Relaxed point defects in Ag2ZnIn2S5 (Cm)

Each is one defect in a periodic cell, named by the atoms that it adds and removes. Nearby atoms may have rearranged, and its site needn't be the most stable one. Unless it was free, the lattice is the bulk crystal's, which may come from another functional.

One In vacancy (Ag12In11S30Zn6), relaxed in r2SCAN:
59
Lattice="-3.2264 0 11.2435 0 -11.9528 0 7.2597 17.9293 11.2231" pbc="T T T"
Ag -0.04 -3.989 0.196
S -0.34 -9.731 1.703
S -0.232 -5.486 2.257
In 1.124 -2.111 3.25
In 1.189 1.886 3.618
S 0.385 -4.444 4.002
Ag 1.929 -6.598 4.067
S 0.893 -0.256 4.884
S 0.746 3.638 5.232
Ag -1.595 -3.939 5.633
Ag -1.485 0.005 5.805
Ag 2.457 -0.088 6.889
Ag 2.543 4.172 6.91
S -1.985 -9.941 7.228
S -1.949 -5.908 7.202
S -1.9 -2.018 7.245
S 1.997 6.241 8.222
S 1.988 -2.106 8.322
S 2.06 2.014 8.306
In -0.315 -5.894 9.07
In -0.321 2.028 9.054
S 5.888 6.051 9.146
S 5.862 10.042 9.126
In -0.33 -1.98 9.168
S 5.922 13.991 9.206
In 3.577 6.063 10.069
In 3.586 10.025 10.147
In 3.641 2.054 10.185
S -0.71 0.067 10.534
S -0.641 4.037 10.493
S -0.801 -3.975 10.581
Ag -3.047 -8.307 11.024
Ag -3.159 -11.575 11.276
S 3.288 4.086 11.603
S 3.369 8.028 11.648
S 3.423 0.061 11.698
Ag 0.922 -4.006 12.433
Ag 0.965 -0.006 12.451
Ag 0.872 3.969 12.536
S 6.842 16.165 12.613
Zn 4.735 4.165 13.524
Zn 4.736 8.096 13.612
Zn 4.733 12.154 13.73
S 0.34 -2.014 13.919
S 0.31 1.956 13.975
S 0.58 5.99 13.968
S 4.403 6.106 14.827
S 4.192 10.093 14.786
S 4.128 14.168 14.761
In 1.908 2.112 15.831
In 2.134 6.097 15.82
In 1.929 10.004 15.819
Ag 5.561 10.01 16.935
S 1.684 0.082 17.291
S 1.751 4.094 17.337
S 1.609 8.036 17.293
Zn 3.072 8.03 19.143
Zn 3.147 12.039 19.2
Zn 3.191 4.035 19.253
